Relaxed structures: Fm-3m K2S(111) on Fm-3m Rb2Te(111)

4 cells of K2S(111) on 3 of Rb2Te(111), with [1-10] along [1-21]; the film is strained by −0.2% and −0.2% in the plane and +0.2% along its normal. The learned potential PET-MAD placed the film on the substrate, for up to three pairs of terminations. DFT then relaxed up to 6 Å on each side of the interface, with the rest of the substrate held and the rest of the film rigid, and the same atoms of each slab alone.

The interface (40 K, 24 Rb, 20 S and 12 Te atoms), relaxed in r2SCAN+rVV10:
96
Lattice="0 10.3962 0 -9.0034 -5.1981 0 0 0 51.84" pbc="T T F"
Rb -3.003 -1.728 6.671
Rb -6.004 3.47 6.671
Rb -0.002 3.47 6.671
Te -6.004 0.004 7.853
Te -0.002 0.004 7.853
Te -3.003 5.203 7.853
Rb -5.998 -3.458 9.12
Rb -8.999 1.74 9.12
Rb -2.997 1.74 9.12
Rb -6.002 0 11.555
Rb 0 0 11.555
Rb -3.001 5.198 11.555
Te -6.002 -3.465 12.78
Te -3.001 1.733 12.78
Te 0 6.931 12.78
Rb -3.001 -1.733 14.005
Rb -6.002 3.465 14.005
Rb 0 3.465 14.005
Rb -6.002 -3.465 16.456
Rb -3.001 1.733 16.456
Rb 0 6.931 16.456
Te -3.001 -1.733 17.681
Te -6.002 3.465 17.681
Te 0 3.465 17.681
Rb -6.002 0 18.906
Rb 0 0 18.906
Rb -3.001 5.198 18.906
Rb -2.994 -1.728 21.26
Rb -8.989 -1.734 21.365
Rb -5.999 3.472 21.396
Te -5.998 0.057 22.561
Te -8.952 5.185 22.57
Te -3.03 5.168 22.554
Rb -5.829 -3.245 23.805
Rb -2.885 1.53 23.791
Rb -0.244 6.948 23.78
K -7.003 0.757 25.976
K -3.056 3.996 25.983
K -7.868 5.787 25.98
K -2.966 -1.67 26.077
S -5.959 -1.933 27.036
S -1.703 1.047 27.041
S -1.255 6.258 27.03
S -5.973 3.524 27.136
K -8.968 -1.673 28.069
K -4.522 0.944 28.226
K -8.933 3.552 28.222
K -4.462 6.071 28.219
K -5.981 -1.697 30.256
K -1.484 0.96 30.259
K -5.967 3.532 30.317
K -1.435 6.131 30.256
S -8.969 -1.667 31.351
S -4.467 0.932 31.351
S -8.969 3.531 31.351
S -4.467 6.13 31.351
K -7.468 -4.266 32.416
K -2.966 -1.667 32.416
K -7.468 0.932 32.416
K -2.966 3.531 32.416
K -8.969 -1.667 34.548
K -4.467 0.932 34.548
K -8.969 3.531 34.548
K -4.467 6.13 34.548
S -7.468 -4.266 35.614
S -2.966 -1.667 35.614
S -7.468 0.932 35.614
S -2.966 3.531 35.614
K -5.967 -1.667 36.679
K -1.466 0.932 36.679
K -5.967 3.531 36.679
K -1.466 6.13 36.679
K -7.468 -4.266 38.811
K -2.966 -1.667 38.811
K -7.468 0.932 38.811
K -2.966 3.531 38.811
S -5.967 -1.667 39.877
S -1.466 0.932 39.877
S -5.967 3.531 39.877
S -1.466 6.13 39.877
K -8.972 -1.669 40.921
K -4.47 0.93 40.921
K -8.972 3.529 40.921
K -4.47 6.128 40.921
K -5.956 -1.659 43.041
K -1.454 0.94 43.041
K -5.956 3.539 43.041
K -1.454 6.138 43.041
S -8.962 -1.66 44.122
S -4.461 0.939 44.122
S -8.962 3.538 44.122
S -4.461 6.137 44.122
K -7.465 -4.262 45.183
K -2.963 -1.663 45.183
K -7.465 0.936 45.183
K -2.963 3.535 45.183

The strained slab of Fm-3m K2S(111) alone (40 K and 20 S atoms), relaxed in r2SCAN+rVV10:
60
Lattice="0 10.3962 0 -9.0034 -5.1981 0 0 0 33.6" pbc="T T F"
K -7.466 -4.254 7.228
K -2.964 -1.655 7.228
K -7.466 0.944 7.228
K -2.964 3.543 7.228
S -5.965 -1.658 8.293
S -1.463 0.941 8.293
S -5.965 3.54 8.293
S -1.463 6.139 8.293
K -8.966 -1.657 9.376
K -4.464 0.942 9.376
K -8.966 3.541 9.376
K -4.464 6.14 9.376
K -5.963 -1.657 11.493
K -1.461 0.943 11.493
K -5.963 3.542 11.493
K -1.461 6.141 11.493
S -8.963 -1.656 12.54
S -4.462 0.943 12.54
S -8.963 3.542 12.54
S -4.462 6.141 12.54
K -7.463 -4.255 13.606
K -2.961 -1.656 13.606
K -7.463 0.943 13.606
K -2.961 3.542 13.606
K -8.963 -1.656 15.737
K -4.462 0.943 15.737
K -8.963 3.542 15.737
K -4.462 6.141 15.737
S -7.463 -4.255 16.803
S -2.961 -1.656 16.803
S -7.463 0.943 16.803
S -2.961 3.542 16.803
K -5.962 -1.656 17.869
K -1.461 0.943 17.869
K -5.962 3.542 17.869
K -1.461 6.141 17.869
K -7.463 -4.255 20
K -2.961 -1.656 20
K -7.463 0.943 20
K -2.961 3.542 20
S -5.962 -1.656 21.066
S -1.461 0.943 21.066
S -5.962 3.542 21.066
S -1.461 6.141 21.066
K -8.967 -1.658 22.11
K -4.465 0.941 22.11
K -8.967 3.54 22.11
K -4.465 6.139 22.11
K -5.951 -1.648 24.23
K -1.449 0.951 24.23
K -5.951 3.551 24.23
K -1.449 6.15 24.23
S -8.957 -1.649 25.311
S -4.456 0.95 25.311
S -8.957 3.549 25.311
S -4.456 6.148 25.311
K -7.46 -4.25 26.372
K -2.958 -1.651 26.372
K -7.46 0.948 26.372
K -2.958 3.547 26.372
